Relaxed structures from a DFT study of CoF2 adsorbed on Si-terminated CoSi2(111)

They can include metastable forms and reference structures, such as a clean host or a free molecule. Learned potentials proposed many of the starting structures, and made any amorphous part.

A slab (Co37F2Si72), relaxed in rev-vdW-DF2 with the first 54 atoms held:
111
Lattice="11.3475 0 0 -5.6737 9.8272 0 0 0 27.5" pbc="T T F"
Si 0 2.184 6
Si 3.783 2.184 6
Si 7.565 2.184 6
Si -1.891 5.46 6
Si 1.891 5.46 6
Si 5.674 5.46 6
Si -3.782 8.735 6
Si 0 8.735 6
Si 3.783 8.735 6
Co 1.891 1.092 6.772
Co 5.674 1.092 6.772
Co 9.456 1.092 6.772
Co 0 4.368 6.772
Co 3.783 4.368 6.772
Co 7.565 4.368 6.772
Co -1.891 7.643 6.772
Co 1.891 7.643 6.772
Co 5.674 7.643 6.772
Si 0 0 7.544
Si 3.783 0 7.544
Si 7.565 0 7.544
Si -1.891 3.276 7.544
Si 1.891 3.276 7.544
Si 5.674 3.276 7.544
Si -3.783 6.552 7.544
Si 0 6.552 7.544
Si 3.783 6.552 7.544
Si 1.891 1.092 9.088
Si 5.674 1.092 9.088
Si 9.456 1.092 9.088
Si 0 4.368 9.088
Si 3.783 4.368 9.088
Si 7.565 4.368 9.088
Si -1.891 7.643 9.088
Si 1.891 7.643 9.088
Si 5.674 7.643 9.088
Co 0 0 9.861
Co 3.783 0 9.861
Co 7.565 0 9.861
Co -1.891 3.276 9.861
Co 1.891 3.276 9.861
Co 5.674 3.276 9.861
Co -3.783 6.552 9.861
Co 0 6.552 9.861
Co 3.783 6.552 9.861
Si 0 2.184 10.633
Si 3.783 2.184 10.633
Si 7.565 2.184 10.633
Si -1.891 5.46 10.633
Si 1.891 5.46 10.633
Si 5.674 5.46 10.633
Si -3.782 8.735 10.633
Si 0 8.735 10.633
Si 3.783 8.735 10.633
Si -1.864 3.259 12.195
Si 1.924 3.258 12.178
Si 5.707 3.257 12.194
Si -3.754 6.526 12.196
Si 0.024 6.538 12.182
Si 3.814 6.532 12.178
Si -5.644 9.81 12.194
Si -1.855 9.815 12.196
Si 1.919 9.812 12.195
Co 0.031 2.175 12.943
Co 3.807 2.182 12.948
Co 7.589 2.17 12.93
Co 1.913 5.447 12.925
Co 5.688 5.439 12.948
Co -3.75 8.716 12.942
Co 3.806 8.712 12.943
Co -1.858 5.448 12.95
Co 0.026 8.713 12.95
Si 1.915 1.083 13.681
Si 5.691 1.079 13.712
Si 9.48 1.078 13.7
Si 0 4.337 13.735
Si 3.823 4.344 13.749
Si 7.585 4.36 13.712
Si -1.867 7.63 13.722
Si 5.694 7.627 13.681
Si 1.918 7.659 13.735
Si 1.912 5.447 15.088
Si 7.596 2.166 15.245
Si 0.038 2.182 15.279
Si 3.816 2.21 15.29
Si -1.829 5.42 15.273
Si 5.667 5.418 15.29
Si -3.738 8.709 15.26
Si 0.066 8.701 15.273
Si 3.803 8.703 15.279
Co 1.935 1.095 15.958
Co 5.702 1.068 16.004
Co 9.493 1.071 15.99
Co 7.6 4.355 16.004
Co -1.837 7.612 16.033
Co 5.692 7.604 15.958
Co 0.05 4.325 16.073
Co 3.784 4.367 16.1
Co 1.954 7.622 16.073
Si -5.629 9.801 16.626
Si -1.872 3.246 16.673
Si 5.705 3.258 16.684
Si -3.753 6.544 16.653
Si -1.87 9.806 16.653
Si 1.926 9.825 16.673
Si -0.032 6.57 16.867
Si 1.906 3.146 17.11
Si 3.902 6.603 17.11
Co 1.902 5.453 17.204
F 1.894 2.631 18.659
F 4.343 6.87 18.66

A slab (Co37F2Si72, net moment 2.1 μB), relaxed in rev-vdW-DF2 with the first 54 atoms held:
111
Lattice="11.3475 0 0 -5.6737 9.8272 0 0 0 27.5" pbc="T T F"
Si 0 2.184 6
Si 3.783 2.184 6
Si 7.565 2.184 6
Si -1.891 5.46 6
Si 1.891 5.46 6
Si 5.674 5.46 6
Si -3.782 8.735 6
Si 0 8.735 6
Si 3.783 8.735 6
Co 1.891 1.092 6.772
Co 5.674 1.092 6.772
Co 9.456 1.092 6.772
Co 0 4.368 6.772
Co 3.783 4.368 6.772
Co 7.565 4.368 6.772
Co -1.891 7.643 6.772
Co 1.891 7.643 6.772
Co 5.674 7.643 6.772
Si 0 0 7.544
Si 3.783 0 7.544
Si 7.565 0 7.544
Si -1.891 3.276 7.544
Si 1.891 3.276 7.544
Si 5.674 3.276 7.544
Si -3.783 6.552 7.544
Si 0 6.552 7.544
Si 3.783 6.552 7.544
Si 1.891 1.092 9.088
Si 5.674 1.092 9.088
Si 9.456 1.092 9.088
Si 0 4.368 9.088
Si 3.783 4.368 9.088
Si 7.565 4.368 9.088
Si -1.891 7.643 9.088
Si 1.891 7.643 9.088
Si 5.674 7.643 9.088
Co 0 0 9.861
Co 3.783 0 9.861
Co 7.565 0 9.861
Co -1.891 3.276 9.861
Co 1.891 3.276 9.861
Co 5.674 3.276 9.861
Co -3.783 6.552 9.861
Co 0 6.552 9.861
Co 3.783 6.552 9.861
Si 0 2.184 10.633
Si 3.783 2.184 10.633
Si 7.565 2.184 10.633
Si -1.891 5.46 10.633
Si 1.891 5.46 10.633
Si 5.674 5.46 10.633
Si -3.782 8.735 10.633
Si 0 8.735 10.633
Si 3.783 8.735 10.633
Si -1.861 3.257 12.187
Si 1.928 3.258 12.197
Si 5.707 3.257 12.187
Si -3.753 6.532 12.186
Si 0.038 6.535 12.193
Si 3.81 6.533 12.19
Si -5.643 9.807 12.191
Si -1.857 9.81 12.197
Si 1.923 9.803 12.192
Co 0.03 2.167 12.94
Co 7.591 2.157 12.933
Co -1.854 5.448 12.932
Co 1.92 5.444 12.945
Co 5.693 5.443 12.935
Co -3.755 8.72 12.943
Co 0.03 8.716 12.944
Co 3.809 8.715 12.934
Co 3.818 2.171 12.957
Si 1.915 1.079 13.703
Si 5.7 1.074 13.714
Si 9.478 1.079 13.694
Si 0.017 4.351 13.702
Si 3.805 4.357 13.715
Si 7.595 4.356 13.664
Si -1.872 7.626 13.703
Si 1.915 7.629 13.717
Si 5.698 7.625 13.698
Si 3.808 8.719 15.248
Si 0.031 2.166 15.265
Si 3.81 2.17 15.28
Si 7.587 2.164 15.251
Si -1.874 5.44 15.265
Si 1.917 5.442 15.263
Si 5.69 5.446 15.252
Si -3.758 8.727 15.267
Si 0.025 8.722 15.262
Co 7.594 4.36 15.932
Co 1.919 1.082 16.004
Co 5.699 1.079 16.021
Co 9.479 1.086 15.985
Co 0.01 4.351 15.999
Co 3.808 4.353 16.022
Co -1.877 7.621 16.002
Co 1.913 7.628 16.023
Co 5.705 7.625 15.991
Si -1.874 3.255 16.743
Si 1.897 3.275 16.68
Si -3.771 6.547 16.749
Si 0.014 6.539 16.677
Si 3.808 6.552 16.683
Si -1.873 9.802 16.681
Si 1.924 9.817 16.676
Si 5.679 9.809 16.673
Si 5.683 3.258 16.757
Co 7.179 4.125 18.271
F 9.153 3.392 18.439
F 7.54 6.196 18.445

A slab (Co37F2Si72, net moment 2.2 μB), relaxed in rev-vdW-DF2 with the first 54 atoms held:
111
Lattice="11.3475 0 0 -5.6737 9.8272 0 0 0 27.5" pbc="T T F"
Si 0 2.184 6
Si 3.783 2.184 6
Si 7.565 2.184 6
Si -1.891 5.46 6
Si 1.891 5.46 6
Si 5.674 5.46 6
Si -3.782 8.735 6
Si 0 8.735 6
Si 3.783 8.735 6
Co 1.891 1.092 6.772
Co 5.674 1.092 6.772
Co 9.456 1.092 6.772
Co 0 4.368 6.772
Co 3.783 4.368 6.772
Co 7.565 4.368 6.772
Co -1.891 7.643 6.772
Co 1.891 7.643 6.772
Co 5.674 7.643 6.772
Si 0 0 7.544
Si 3.783 0 7.544
Si 7.565 0 7.544
Si -1.891 3.276 7.544
Si 1.891 3.276 7.544
Si 5.674 3.276 7.544
Si -3.783 6.552 7.544
Si 0 6.552 7.544
Si 3.783 6.552 7.544
Si 1.891 1.092 9.088
Si 5.674 1.092 9.088
Si 9.456 1.092 9.088
Si 0 4.368 9.088
Si 3.783 4.368 9.088
Si 7.565 4.368 9.088
Si -1.891 7.643 9.088
Si 1.891 7.643 9.088
Si 5.674 7.643 9.088
Co 0 0 9.861
Co 3.783 0 9.861
Co 7.565 0 9.861
Co -1.891 3.276 9.861
Co 1.891 3.276 9.861
Co 5.674 3.276 9.861
Co -3.783 6.552 9.861
Co 0 6.552 9.861
Co 3.783 6.552 9.861
Si 0 2.184 10.633
Si 3.783 2.184 10.633
Si 7.565 2.184 10.633
Si -1.891 5.46 10.633
Si 1.891 5.46 10.633
Si 5.674 5.46 10.633
Si -3.782 8.735 10.633
Si 0 8.735 10.633
Si 3.783 8.735 10.633
Si -1.863 3.247 12.194
Si 1.923 3.258 12.193
Si 5.703 3.259 12.197
Si -3.754 6.529 12.186
Si 0.025 6.537 12.184
Si 3.814 6.533 12.193
Si -5.635 9.805 12.189
Si -1.858 9.813 12.186
Si 1.93 9.817 12.194
Co 0.032 2.159 12.937
Co -1.872 5.429 12.93
Co 1.915 5.446 12.946
Co -3.75 8.717 12.934
Co 0.036 8.734 12.93
Co 3.82 8.72 12.937
Co 3.809 2.171 12.95
Co 7.587 2.171 12.953
Co 5.698 5.443 12.95
Si 1.917 1.07 13.707
Si 5.691 1.078 13.727
Si 9.477 1.08 13.709
Si 0.019 4.355 13.682
Si 3.802 4.356 13.712
Si 7.586 4.359 13.727
Si -1.854 7.622 13.679
Si 1.912 7.633 13.682
Si 5.705 7.631 13.707
Si -3.725 8.702 15.247
Si 0.026 2.151 15.251
Si 3.803 2.171 15.267
Si 7.571 2.18 15.277
Si -1.864 5.438 15.254
Si 5.695 5.448 15.267
Si 1.907 5.451 15.283
Si 0.032 8.722 15.254
Si 3.824 8.729 15.251
Co 1.923 1.059 16.005
Co 5.671 1.068 16.041
Co 9.468 1.085 16.012
Co 0.018 4.339 15.961
Co 3.805 4.354 16.013
Co 7.584 4.382 16.041
Co -1.807 7.595 15.99
Co 1.925 7.642 15.961
Co 5.718 7.632 16.005
Si -1.87 3.269 16.68
Si 1.897 3.254 16.666
Si 5.695 3.264 16.703
Si 3.804 6.558 16.666
Si -5.662 9.821 16.674
Si 1.907 9.812 16.68
Si 0.053 6.521 16.811
Si -3.751 6.572 16.777
Si -1.894 9.789 16.778
Co -2.377 7.923 18.167
F 0.211 6.43 18.432
F -2.674 8.094 19.878
